Relaxed structures from a DFT study of these cases:
- pentakis(dimethylamido)tantalum adsorbed on amorphous Si3N4 with 4.3 NH2 and 4.3 NH per nm²
- the reaction N-H* + Ta(NMe2)5 → N-Ta(NMe2)4* + HNMe2 (Ta(NMe2)5 = pentakis(dimethylamido)tantalum) on amorphous Si3N4 with 4.3 NH2 and 4.3 NH per nm²

They can include metastable forms and reference structures, such as a clean host or a free molecule. Learned potentials proposed many of the starting structures, and made any amorphous part.

A slab (C10H58N51Si31Ta), relaxed in r2SCAN+rVV10 with the first 39 atoms held:
151
Lattice="10.7284 0 0 0.5929 10.8538 0 0 0 32.5" pbc="T T F"
H 2.188 4.547 6
H 5.754 2.33 6.18
H 10.494 4.26 6.169
H 3.997 7.335 6.398
H 6.981 8.052 6.418
H 3.483 2.948 6.589
H 6.258 10.457 6.727
H 5.228 4.858 6.786
Si 1.007 4.578 6.898
H 1.956 8.568 7.009
H 10.335 1.802 7.178
N 3.734 6.919 7.282
Si 5.192 1.868 7.478
N 3.711 2.662 7.536
N 8.811 6.255 7.483
H 2.967 10.382 7.474
N 5.474 0.144 7.553
H 8.732 0.884 7.606
H 11.187 8.916 7.608
N 0.959 6.191 7.706
Si 7.428 7.49 7.714
N 8.138 0.096 7.828
Si 4.791 5.75 7.882
Si 2.231 7.385 7.867
N 10.335 8.554 8.019
N 1.193 3.546 8.276
Si 10.277 6.88 8.401
N 3.258 10.443 8.433
Si 10.619 2.415 8.501
N 6.178 6.616 8.522
Si 6.696 0.455 8.708
N 6.376 2.136 8.84
Si 2.89 3.427 8.774
Si 9.291 9.658 8.783
Si 8.696 4.95 8.914
N 7.897 8.588 8.904
N 9.094 3.269 8.985
N 3.942 4.813 9.137
N 2.371 7.853 9.543
Si 2.265 0.797 9.615
N 0.544 1.138 9.557
Si 3.483 9.262 9.629
Si 7.498 3.027 9.841
N 9.794 5.969 9.784
N 7.276 4.741 9.897
N 3.081 2.263 10
N 4.978 8.625 9.991
Si 6.635 8.921 10.035
Si 6.422 6.199 10.214
N 7.104 10.532 10.344
N 9.652 10.528 10.31
Si 3.922 5.088 10.827
N 3.426 10.561 10.809
Si 10.535 0.268 10.897
Si 1.966 7.062 11.101
N 7.025 7.594 11.099
N 5.011 6.281 11.246
N 2.299 5.336 11.286
Si 10.028 5.747 11.441
N 7.793 2.454 11.461
Si 8.433 10.341 11.503
Si 3.653 2.448 11.629
N 4.639 3.788 11.607
Si 4.706 7.943 11.609
N 0.967 9.677 11.608
N 10.507 4.114 11.793
N 11.11 7.045 11.757
N 3.037 7.99 12.134
N 4.74 1.268 12.253
N 10.5 1.356 12.264
Si 9.446 2.756 12.274
Si 4.376 10.705 12.265
Si 1.427 4.237 12.373
Si 10.641 8.571 12.417
N 8.968 8.862 12.353
Si 6.457 1.767 12.549
H 5.108 4.007 12.482
N 8.734 6.038 12.526
Si 7.92 7.523 12.535
N 2.216 2.701 12.582
N 5.252 9.276 12.585
Si 2.143 9.355 12.837
N 7.39 0.379 12.896
H 8.496 5.311 13.189
Si 1.277 1.386 13.267
N 2.94 10.815 13.324
H 5.845 9.14 13.399
H 7.893 10.669 13.729
N 6.229 2.882 13.833
N 9.089 3.177 13.925
N 0.861 8.795 13.871
N 1.302 4.846 14.003
N 7.049 7.701 14.022
H 0.977 5.806 14.057
H 7.063 3.305 14.224
H 9.842 3.745 14.305
H 6.396 6.97 14.279
H 4.228 6.435 14.387
H 8.976 2.372 14.533
H 5.519 2.67 14.519
H 2.161 4.776 14.536
H 0.96 8.128 14.622
H 7.669 7.861 14.807
N 0.858 1.639 14.915
H 4.302 8.128 14.897
H 4.899 10.684 15.107
H 0.737 2.592 15.227
C 4.054 7.124 15.233
H 2.971 7.08 15.433
H 1.46 1.139 15.553
H 6.708 5.23 15.584
H 9.297 9.343 15.64
H 6.596 10.475 15.609
H 8.472 5.28 15.741
H 4.537 4.683 15.998
C 5.577 10.616 15.968
H 9.125 7.639 16.119
C 7.527 5.181 16.299
H 3.157 9.678 16.266
N 4.819 6.75 16.402
H 4.933 0.733 16.488
C 9.129 8.665 16.493
H 7.534 4.173 16.743
C 4.426 5.416 16.816
N 5.196 9.528 16.844
H 7.696 0.205 17.049
H 3.367 5.4 17.117
H 10.008 8.776 17.146
N 7.906 8.973 17.208
C 3.781 9.638 17.171
N 7.398 6.206 17.309
Ta 6.203 7.86 17.422
H 5.025 5.067 17.657
H 3.587 10.561 17.74
H 9.474 6.096 17.754
H 3.452 8.792 17.777
C 8.036 10.294 17.799
C 8.496 6.087 18.257
H 7.114 10.6 18.291
H 8.844 10.302 18.545
H 8.428 5.138 18.807
H 8.479 6.904 18.98
N 5.721 7.82 19.346
H 5.34 9.881 19.514
H 6.006 5.75 19.582
C 5.353 8.984 20.132
C 5.674 6.615 20.154
H 4.653 6.423 20.513
H 4.354 8.858 20.573
H 6.321 6.71 21.037
H 6.061 9.141 20.957

A slab (C10H58N51Si31Ta), relaxed in r2SCAN+rVV10 with the first 39 atoms held:
151
Lattice="10.7284 0 0 0.5929 10.8538 0 0 0 32.5" pbc="T T F"
H 2.188 4.547 6
H 5.754 2.33 6.18
H 10.494 4.26 6.169
H 3.997 7.335 6.398
H 6.981 8.052 6.418
H 3.483 2.948 6.589
H 6.258 10.457 6.727
H 5.228 4.858 6.786
Si 1.007 4.578 6.898
H 1.956 8.568 7.009
H 10.335 1.802 7.178
N 3.734 6.919 7.282
Si 5.192 1.868 7.478
N 3.711 2.662 7.536
N 8.811 6.255 7.483
H 2.967 10.382 7.474
N 5.474 0.144 7.553
H 8.732 0.884 7.606
H 11.187 8.916 7.608
N 0.959 6.191 7.706
Si 7.428 7.49 7.714
N 8.138 0.096 7.828
Si 4.791 5.75 7.882
Si 2.231 7.385 7.867
N 10.335 8.554 8.019
N 1.193 3.546 8.276
Si 10.277 6.88 8.401
N 3.258 10.443 8.433
Si 10.619 2.415 8.501
N 6.178 6.616 8.522
Si 6.696 0.455 8.708
N 6.376 2.136 8.84
Si 2.89 3.427 8.774
Si 9.291 9.658 8.783
Si 8.696 4.95 8.914
N 7.897 8.588 8.904
N 9.094 3.269 8.985
N 3.942 4.813 9.137
N 2.371 7.853 9.543
Si 2.254 0.797 9.61
N 0.534 1.142 9.565
Si 3.474 9.262 9.637
Si 7.491 3.032 9.844
N 9.794 5.97 9.79
N 7.275 4.748 9.896
N 3.071 2.263 9.997
N 4.976 8.638 9.989
Si 6.626 8.928 10.009
Si 6.413 6.204 10.22
N 7.1 10.532 10.339
N 9.649 10.521 10.302
Si 3.916 5.087 10.825
N 3.395 10.564 10.807
Si 10.525 0.26 10.898
Si 1.992 7.074 11.113
N 6.96 7.637 11.139
N 5.004 6.275 11.238
N 2.297 5.344 11.277
N 7.769 2.459 11.466
Si 10.043 5.747 11.452
Si 8.432 10.306 11.486
Si 3.636 2.443 11.624
N 4.629 3.781 11.609
Si 4.774 7.95 11.627
N 0.96 9.671 11.612
N 10.52 4.111 11.821
N 0.403 7.043 11.766
N 3.076 8.019 12.138
N 4.716 1.25 12.228
N 10.453 1.346 12.274
Si 9.421 2.776 12.27
N 8.967 8.835 12.321
Si 4.324 10.706 12.269
Si 1.457 4.262 12.401
Si 10.64 8.558 12.419
Si 6.421 1.746 12.533
H 5.045 4.032 12.499
N 8.723 6.027 12.512
N 2.203 2.688 12.581
Si 7.909 7.504 12.569
N 5.221 9.289 12.684
Si 2.137 9.356 12.845
H 6.184 9.589 12.807
N 7.268 0.288 12.857
Si 1.242 1.397 13.235
H 8.558 5.296 13.198
N 2.908 10.833 13.32
H 8.129 10.817 13.774
N 6.202 2.774 13.877
N 8.994 3.214 13.895
N 0.856 8.797 13.875
N 1.578 4.968 13.961
H 1.27 5.921 14.089
N 7.088 7.547 14.077
H 6.872 3.463 14.178
H 6.282 8.151 14.181
H 8.525 2.495 14.435
H 5.365 2.719 14.435
H 9.83 3.468 14.413
H 6.858 6.645 14.473
H 0.944 8.153 14.646
H 4.751 5.669 14.685
N 0.763 1.825 14.842
H 1.357 4.39 14.76
H 4.469 7.4 14.94
H 4.83 10.626 15.105
H 10.702 1.29 15.188
H 9.171 10.213 15.333
C 4.515 6.435 15.444
H 1.519 1.716 15.508
H 9.197 5.638 15.481
H 9.247 8.454 15.457
H 6.545 10.636 15.575
H 7.51 5.158 15.75
H 3.503 6.192 15.801
C 5.526 10.549 15.949
H 3.32 9.149 16.027
C 9.228 9.369 16.046
C 8.441 5.418 16.253
N 5.466 6.445 16.536
H 4.735 0.557 16.608
H 5.542 4.321 16.586
H 10.195 9.485 16.562
N 5.343 9.297 16.659
H 8.79 4.523 16.792
C 3.928 9.122 16.943
N 8.127 9.364 16.972
H 7.481 0.629 17.085
N 8.256 6.539 17.142
H 10.345 6.921 17.15
Ta 6.726 7.906 17.24
C 5.385 5.185 17.252
H 3.746 8.177 17.457
H 3.56 9.937 17.587
H 4.391 5.057 17.708
C 8.103 10.593 17.735
C 9.502 6.786 17.847
H 6.133 5.128 18.043
H 7.232 10.637 18.391
H 9.004 10.683 18.362
H 9.76 5.934 18.494
H 9.431 7.679 18.468
N 6.414 7.917 19.197
H 5.234 9.659 19.228
H 7.532 6.183 19.604
C 5.627 8.908 19.91
C 6.927 6.922 20.124
H 4.781 8.437 20.431
H 6.104 6.403 20.635
H 6.238 9.415 20.671
H 7.547 7.396 20.899

A slab (C10H58N51Si31Ta), relaxed in r2SCAN+rVV10 with the first 39 atoms held:
151
Lattice="10.7284 0 0 0.5929 10.8538 0 0 0 32.5" pbc="T T F"
H 2.188 4.547 6
H 5.754 2.33 6.18
H 10.494 4.26 6.169
H 3.997 7.335 6.398
H 6.981 8.052 6.418
H 3.483 2.948 6.589
H 6.258 10.457 6.727
H 5.228 4.858 6.786
Si 1.007 4.578 6.898
H 1.956 8.568 7.009
H 10.335 1.802 7.178
N 3.734 6.919 7.282
Si 5.192 1.868 7.478
N 3.711 2.662 7.536
N 8.811 6.255 7.483
H 2.967 10.382 7.474
N 5.474 0.144 7.553
H 8.732 0.884 7.606
H 11.187 8.916 7.608
N 0.959 6.191 7.706
Si 7.428 7.49 7.714
N 8.138 0.096 7.828
Si 4.791 5.75 7.882
Si 2.231 7.385 7.867
N 10.335 8.554 8.019
N 1.193 3.546 8.276
Si 10.277 6.88 8.401
N 3.258 10.443 8.433
Si 10.619 2.415 8.501
N 6.178 6.616 8.522
Si 6.696 0.455 8.708
N 6.376 2.136 8.84
Si 2.89 3.427 8.774
Si 9.291 9.658 8.783
Si 8.696 4.95 8.914
N 7.897 8.588 8.904
N 9.094 3.269 8.985
N 3.942 4.813 9.137
N 2.371 7.853 9.543
Si 2.261 0.796 9.615
N 0.539 1.137 9.561
Si 3.483 9.261 9.628
Si 7.497 3.028 9.84
N 9.802 5.96 9.789
N 7.276 4.741 9.896
N 3.076 2.262 9.998
N 4.978 8.627 9.995
Si 6.637 8.918 10.035
Si 6.421 6.198 10.214
N 7.099 10.53 10.341
N 9.643 10.523 10.314
Si 3.915 5.097 10.824
N 3.425 10.559 10.805
Si 10.525 0.266 10.896
Si 1.964 7.07 11.101
N 7.028 7.591 11.094
N 5.01 6.283 11.247
N 2.29 5.346 11.269
N 7.789 2.458 11.461
Si 10.043 5.745 11.454
Si 8.422 10.34 11.507
Si 3.651 2.449 11.623
N 4.629 3.794 11.6
Si 4.704 7.945 11.61
N 0.964 9.679 11.606
N 10.528 4.111 11.831
N 11.112 7.058 11.759
N 3.037 7.997 12.137
N 4.741 1.27 12.239
N 10.482 1.351 12.27
Si 9.438 2.77 12.275
Si 4.379 10.706 12.256
Si 1.466 4.261 12.4
Si 10.632 8.577 12.42
N 8.954 8.86 12.364
Si 6.448 1.776 12.545
H 5.079 4.022 12.482
N 8.749 6.041 12.534
Si 7.908 7.51 12.538
N 2.222 2.692 12.584
N 5.266 9.279 12.585
Si 2.144 9.365 12.834
N 7.38 0.386 12.899
Si 1.269 1.394 13.228
H 8.534 5.306 13.199
N 2.946 10.828 13.312
H 5.803 9.155 13.436
H 7.81 10.647 13.701
N 6.19 2.872 13.833
N 9.01 3.187 13.91
N 0.856 8.82 13.872
N 1.606 4.973 13.96
H 6.163 6.979 14.013
N 6.971 7.594 14.003
H 1.285 5.923 14.081
H 6.924 3.454 14.205
H 8.585 2.422 14.423
H 5.393 2.759 14.439
H 9.849 3.445 14.42
H 0.951 8.165 14.634
H 4.101 6.457 14.725
N 0.791 1.81 14.84
H 1.372 4.395 14.756
H 7.512 7.353 14.83
H 4.274 8.221 14.895
H 4.553 0.311 15.033
H 10.735 1.265 15.179
C 3.988 7.309 15.417
H 9.142 9.982 15.357
H 1.55 1.696 15.503
H 6.204 0.055 15.644
H 7.977 5.091 15.606
H 2.908 7.36 15.636
H 9.102 8.234 15.599
H 6.24 5.4 15.802
C 5.164 0.183 15.938
H 3.304 10.145 16.032
C 9.129 9.189 16.123
C 7.186 5.325 16.335
H 5.086 1.124 16.507
N 4.752 7.148 16.63
H 10.097 9.252 16.643
N 5.301 9.906 16.719
H 4.267 5.083 16.765
H 9.57 6.232 16.881
H 7.128 4.462 17.017
N 8.031 9.323 17.049
C 3.873 10.052 16.968
N 7.476 6.551 17.055
H 7.743 0.567 17.218
Ta 6.32 8.242 17.318
C 4.276 5.998 17.376
H 3.487 9.202 17.531
H 3.088 0.11 17.556
C 8.802 6.433 17.644
H 3.243 6.161 17.72
C 8.213 10.523 17.846
H 9.074 7.341 18.18
H 4.899 5.808 18.252
H 8.835 5.59 18.352
H 9.115 10.441 18.471
H 7.36 10.699 18.502
N 6.049 8.264 19.279
H 5.148 10.162 19.357
H 6.889 6.366 19.612
C 5.446 9.355 20.024
C 6.445 7.188 20.17
H 4.556 9.012 20.571
H 5.578 6.802 20.725
H 6.15 9.759 20.765
H 7.179 7.539 20.909

A slab (C10H58N51Si31Ta), relaxed in r2SCAN+rVV10 with the first 39 atoms held:
151
Lattice="10.7284 0 0 0.5929 10.8538 0 0 0 32.5" pbc="T T F"
H 2.188 4.547 6
H 5.754 2.33 6.18
H 10.494 4.26 6.169
H 3.997 7.335 6.398
H 6.981 8.052 6.418
H 3.483 2.948 6.589
H 6.258 10.457 6.727
H 5.228 4.858 6.786
Si 1.007 4.578 6.898
H 1.956 8.568 7.009
H 10.335 1.802 7.178
N 3.734 6.919 7.282
Si 5.192 1.868 7.478
N 3.711 2.662 7.536
N 8.811 6.255 7.483
H 2.967 10.382 7.474
N 5.474 0.144 7.553
H 8.732 0.884 7.606
H 11.187 8.916 7.608
N 0.959 6.191 7.706
Si 7.428 7.49 7.714
N 8.138 0.096 7.828
Si 4.791 5.75 7.882
Si 2.231 7.385 7.867
N 10.335 8.554 8.019
N 1.193 3.546 8.276
Si 10.277 6.88 8.401
N 3.258 10.443 8.433
Si 10.619 2.415 8.501
N 6.178 6.616 8.522
Si 6.696 0.455 8.708
N 6.376 2.136 8.84
Si 2.89 3.427 8.774
Si 9.291 9.658 8.783
Si 8.696 4.95 8.914
N 7.897 8.588 8.904
N 9.094 3.269 8.985
N 3.942 4.813 9.137
N 2.371 7.853 9.543
Si 2.261 0.796 9.615
N 0.539 1.137 9.561
Si 3.483 9.261 9.628
Si 7.497 3.028 9.839
N 9.802 5.961 9.789
N 7.275 4.741 9.896
N 3.075 2.262 9.998
N 4.978 8.627 9.995
Si 6.637 8.918 10.035
Si 6.421 6.198 10.214
N 7.099 10.53 10.342
N 9.643 10.522 10.315
Si 3.915 5.097 10.824
N 3.425 10.559 10.806
Si 10.525 0.266 10.897
Si 1.964 7.07 11.101
N 7.029 7.59 11.094
N 5.01 6.283 11.247
N 2.29 5.346 11.269
N 7.789 2.457 11.46
Si 10.043 5.744 11.453
Si 8.422 10.339 11.508
Si 3.651 2.449 11.624
N 4.629 3.793 11.599
Si 4.704 7.945 11.61
N 0.964 9.679 11.607
N 10.528 4.111 11.828
N 11.112 7.057 11.76
N 3.037 7.996 12.138
N 4.74 1.269 12.238
N 10.482 1.351 12.27
Si 9.438 2.77 12.274
Si 4.379 10.706 12.256
Si 1.466 4.26 12.399
Si 10.632 8.577 12.421
N 8.953 8.859 12.366
Si 6.449 1.775 12.544
H 5.079 4.022 12.48
N 8.75 6.04 12.535
Si 7.908 7.508 12.538
N 2.221 2.692 12.585
N 5.266 9.279 12.584
Si 2.143 9.365 12.835
N 7.381 0.386 12.899
Si 1.268 1.393 13.229
H 8.534 5.303 13.197
N 2.946 10.827 13.313
H 5.801 9.155 13.437
H 7.812 10.648 13.703
N 6.191 2.87 13.832
N 9.009 3.191 13.907
N 0.856 8.818 13.873
N 1.602 4.97 13.96
H 6.155 6.979 14.002
N 6.968 7.587 14.002
H 1.271 5.916 14.086
H 6.919 3.465 14.195
H 8.578 2.43 14.422
H 5.385 2.773 14.429
H 9.849 3.447 14.418
H 0.951 8.163 14.636
H 4.103 6.46 14.729
N 0.788 1.807 14.842
H 1.377 4.387 14.755
H 7.504 7.331 14.827
H 4.288 8.224 14.896
H 4.658 0.3 15.026
H 10.73 1.261 15.176
C 3.991 7.315 15.418
H 9.154 9.954 15.389
H 1.545 1.687 15.506
H 7.932 5.06 15.584
H 2.91 7.375 15.627
H 9.101 8.202 15.595
H 6.286 0.032 15.691
H 6.2 5.393 15.79
C 5.239 0.168 15.951
H 3.364 10.179 15.99
C 9.144 9.145 16.139
C 7.147 5.298 16.318
H 5.148 1.112 16.515
N 4.742 7.15 16.638
H 10.12 9.188 16.646
N 5.341 9.897 16.719
H 4.219 5.095 16.774
H 9.552 6.175 16.859
C 3.91 10.066 16.937
H 7.08 4.429 16.992
N 7.46 6.513 17.05
N 8.06 9.27 17.082
H 7.806 0.504 17.302
Ta 6.328 8.216 17.328
C 4.246 6.01 17.385
H 3.13 0.122 17.53
H 3.496 9.217 17.482
C 8.787 6.368 17.628
H 3.217 6.193 17.731
C 8.268 10.447 17.907
H 9.071 7.263 18.182
H 8.815 5.511 18.317
H 4.866 5.809 18.261
H 9.175 10.335 18.52
H 7.425 10.617 18.578
N 6.045 8.233 19.287
H 5.11 10.115 19.359
H 6.921 6.352 19.625
C 5.402 9.305 20.025
C 6.444 7.159 20.179
H 4.502 8.942 20.542
H 5.574 6.746 20.709
H 6.077 9.713 20.791
H 7.149 7.522 20.939

A slab (C10H58N51Si31Ta), relaxed in r2SCAN+rVV10 with the first 39 atoms held:
151
Lattice="10.7284 0 0 0.5929 10.8538 0 0 0 32.5" pbc="T T F"
H 2.188 4.547 6
H 5.754 2.33 6.18
H 10.494 4.26 6.169
H 3.997 7.335 6.398
H 6.981 8.052 6.418
H 3.483 2.948 6.589
H 6.258 10.457 6.727
H 5.228 4.858 6.786
Si 1.007 4.578 6.898
H 1.956 8.568 7.009
H 10.335 1.802 7.178
N 3.734 6.919 7.282
Si 5.192 1.868 7.478
N 3.711 2.662 7.536
N 8.811 6.255 7.483
H 2.967 10.382 7.474
N 5.474 0.144 7.553
H 8.732 0.884 7.606
H 11.187 8.916 7.608
N 0.959 6.191 7.706
Si 7.428 7.49 7.714
N 8.138 0.096 7.828
Si 4.791 5.75 7.882
Si 2.231 7.385 7.867
N 10.335 8.554 8.019
N 1.193 3.546 8.276
Si 10.277 6.88 8.401
N 3.258 10.443 8.433
Si 10.619 2.415 8.501
N 6.178 6.616 8.522
Si 6.696 0.455 8.708
N 6.376 2.136 8.84
Si 2.89 3.427 8.774
Si 9.291 9.658 8.783
Si 8.696 4.95 8.914
N 7.897 8.588 8.904
N 9.094 3.269 8.985
N 3.942 4.813 9.137
N 2.371 7.853 9.543
Si 2.256 0.799 9.611
N 0.536 1.139 9.56
Si 3.471 9.264 9.64
Si 7.495 3.03 9.847
N 9.788 5.978 9.786
N 7.279 4.749 9.905
N 3.076 2.263 9.997
N 4.973 8.642 9.986
Si 6.623 8.932 10.005
Si 6.407 6.204 10.216
N 7.103 10.533 10.34
N 9.654 10.517 10.304
Si 3.922 5.077 10.828
N 3.394 10.567 10.813
Si 10.533 0.259 10.9
Si 1.998 7.069 11.115
N 6.943 7.64 11.137
N 4.999 6.274 11.229
N 2.307 5.335 11.299
Si 10.038 5.754 11.442
N 7.782 2.456 11.468
Si 8.436 10.295 11.486
Si 3.642 2.441 11.626
N 4.641 3.775 11.609
Si 4.783 7.948 11.624
N 0.958 9.666 11.617
N 10.506 4.114 11.78
N 0.406 7.035 11.761
N 3.08 8.015 12.139
N 4.72 1.249 12.24
N 10.478 1.349 12.268
Si 9.441 2.762 12.266
N 8.964 8.817 12.314
Si 4.325 10.703 12.278
Si 1.423 4.237 12.374
Si 10.638 8.55 12.418
Si 6.437 1.738 12.538
H 5.091 4.005 12.491
N 8.751 6.044 12.539
N 2.204 2.694 12.577
Si 7.888 7.498 12.564
N 5.223 9.287 12.686
H 6.184 9.578 12.844
N 7.277 0.274 12.86
Si 2.133 9.344 12.851
H 8.41 5.252 13.072
Si 1.258 1.387 13.273
N 2.909 10.816 13.335
N 6.243 2.813 13.85
H 8.182 10.832 13.772
N 9.088 3.2 13.913
N 0.85 8.778 13.874
N 1.282 4.832 14.007
N 6.986 7.472 14.006
H 0.929 5.78 14.076
H 7.06 3.289 14.211
H 6.14 7.994 14.166
H 9.839 3.779 14.28
H 8.976 2.414 14.545
H 5.541 2.61 14.546
H 2.137 4.775 14.548
H 4.195 6.371 14.617
H 0.939 8.125 14.638
H 7.101 6.709 14.653
N 0.834 1.652 14.915
H 4.261 8.113 14.923
H 4.749 0.068 15.058
H 0.718 2.608 15.222
C 4 7.154 15.371
H 2.911 7.153 15.547
H 9.217 9.53 15.541
H 1.419 1.145 15.563
H 8.006 4.928 15.71
H 6.953 10.568 15.716
H 6.247 5.169 15.81
H 9 7.792 15.753
H 3.418 9.995 15.986
C 5.916 10.765 15.982
C 9.132 8.729 16.293
C 7.157 5.069 16.4
H 5.283 0.856 16.55
H 4.226 4.861 16.617
N 4.721 6.931 16.6
H 10.098 8.704 16.822
N 5.372 9.665 16.752
C 3.944 9.88 16.944
H 7.083 4.136 16.983
N 8.043 8.953 17.214
C 4.204 5.752 17.267
H 9.463 5.928 17.272
N 7.356 6.22 17.252
H 7.884 0.174 17.36
Ta 6.282 7.963 17.422
H 3.494 9.052 17.493
H 3.773 10.803 17.52
H 3.155 5.904 17.565
C 8.616 6.062 17.963
C 8.289 10.149 17.996
H 4.78 5.516 18.163
H 8.586 5.17 18.606
H 8.822 6.93 18.589
H 9.177 10.021 18.633
H 7.44 10.382 18.642
N 5.889 8.02 19.363
H 5.161 9.993 19.379
H 6.543 6.062 19.76
C 5.326 9.162 20.062
C 6.11 6.915 20.279
H 4.365 8.902 20.528
H 5.167 6.597 20.744
H 5.999 9.499 20.863
H 6.792 7.209 21.089

A slab (C10H58N51Si31Ta), relaxed in r2SCAN+rVV10 with the first 39 atoms held:
151
Lattice="10.7284 0 0 0.5929 10.8538 0 0 0 32.5" pbc="T T F"
H 2.188 4.547 6
H 5.754 2.33 6.18
H 10.494 4.26 6.169
H 3.997 7.335 6.398
H 6.981 8.052 6.418
H 3.483 2.948 6.589
H 6.258 10.457 6.727
H 5.228 4.858 6.786
Si 1.007 4.578 6.898
H 1.956 8.568 7.009
H 10.335 1.802 7.178
N 3.734 6.919 7.282
Si 5.192 1.868 7.478
N 3.711 2.662 7.536
N 8.811 6.255 7.483
H 2.967 10.382 7.474
N 5.474 0.144 7.553
H 8.732 0.884 7.606
H 11.187 8.916 7.608
N 0.959 6.191 7.706
Si 7.428 7.49 7.714
N 8.138 0.096 7.828
Si 4.791 5.75 7.882
Si 2.231 7.385 7.867
N 10.335 8.554 8.019
N 1.193 3.546 8.276
Si 10.277 6.88 8.401
N 3.258 10.443 8.433
Si 10.619 2.415 8.501
N 6.178 6.616 8.522
Si 6.696 0.455 8.708
N 6.376 2.136 8.84
Si 2.89 3.427 8.774
Si 9.291 9.658 8.783
Si 8.696 4.95 8.914
N 7.897 8.588 8.904
N 9.094 3.269 8.985
N 3.942 4.813 9.137
N 2.371 7.853 9.543
Si 2.262 0.796 9.615
N 0.54 1.138 9.561
Si 3.484 9.26 9.627
Si 7.496 3.029 9.839
N 9.801 5.961 9.789
N 7.274 4.741 9.893
N 3.077 2.262 9.998
N 4.978 8.624 9.992
Si 6.637 8.918 10.036
Si 6.423 6.199 10.215
N 7.101 10.531 10.343
N 9.645 10.523 10.314
Si 3.916 5.097 10.823
N 3.426 10.559 10.806
Si 10.526 0.268 10.896
Si 1.962 7.069 11.099
N 7.033 7.59 11.095
N 5.011 6.283 11.248
N 2.291 5.346 11.268
N 7.788 2.46 11.46
Si 10.038 5.744 11.454
Si 8.425 10.341 11.507
Si 3.651 2.449 11.624
N 4.63 3.794 11.6
Si 4.701 7.945 11.609
N 0.965 9.682 11.608
N 10.528 4.114 11.835
N 11.109 7.055 11.761
N 3.033 7.995 12.135
N 4.741 1.269 12.241
N 10.482 1.353 12.27
Si 9.436 2.771 12.276
Si 4.379 10.705 12.257
Si 1.467 4.263 12.4
Si 10.636 8.577 12.42
N 8.959 8.865 12.369
Si 6.448 1.775 12.543
H 5.079 4.024 12.48
N 8.731 6.032 12.524
Si 7.915 7.514 12.539
N 2.222 2.694 12.585
N 5.26 9.277 12.579
Si 2.146 9.366 12.834
N 7.387 0.391 12.898
Si 1.269 1.395 13.228
H 8.567 5.325 13.232
N 2.946 10.829 13.315
H 5.806 9.131 13.422
H 7.845 10.664 13.713
N 6.192 2.867 13.835
N 9.009 3.187 13.911
N 0.859 8.817 13.874
N 1.611 4.974 13.961
N 7.017 7.666 14.016
H 1.283 5.921 14.087
H 6.925 3.456 14.198
H 6.301 6.971 14.2
H 8.576 2.423 14.421
H 5.385 2.772 14.43
H 9.852 3.43 14.423
H 0.962 8.149 14.623
H 3.872 6.832 14.657
N 0.79 1.813 14.841
H 1.383 4.392 14.755
H 7.609 7.73 14.836
H 5.022 10.667 15.138
H 10.738 1.261 15.178
H 4.161 8.488 15.23
H 6.723 10.233 15.426
H 1.55 1.697 15.502
C 3.845 7.493 15.535
H 6.476 5.319 15.612
H 9.477 8.791 15.665
H 8.222 5.123 15.841
H 2.788 7.541 15.844
C 5.808 10.584 15.904
H 4.235 4.988 16.02
H 5.395 0.75 16.282
H 9.069 7.18 16.302
C 7.247 5.127 16.357
N 4.669 6.982 16.617
C 9.223 8.223 16.575
H 7.099 4.105 16.742
H 3.352 10.097 16.718
H 8.638 10.746 16.677
C 4.235 5.625 16.917
N 5.419 9.683 16.963
H 10.11 8.275 17.226
N 8.053 8.776 17.234
H 3.198 5.636 17.287
N 7.192 6.102 17.419
C 4.129 10.083 17.498
Ta 6.224 7.903 17.551
C 8.34 10.164 17.564
H 4.87 5.166 17.675
H 3.59 0.244 17.922
H 9.196 5.729 18.028
H 7.476 10.65 18.014
H 3.803 9.404 18.287
H 9.18 10.217 18.272
C 8.175 5.774 18.436
H 7.962 4.789 18.876
H 8.171 6.513 19.24
H 4.205 6.633 19.395
N 5.83 7.96 19.487
H 7.387 9.296 19.941
C 4.768 7.211 20.126
C 6.562 8.779 20.431
H 4.067 7.885 20.638
H 5.169 6.518 20.879
H 5.909 9.534 20.892
H 6.981 8.165 21.241
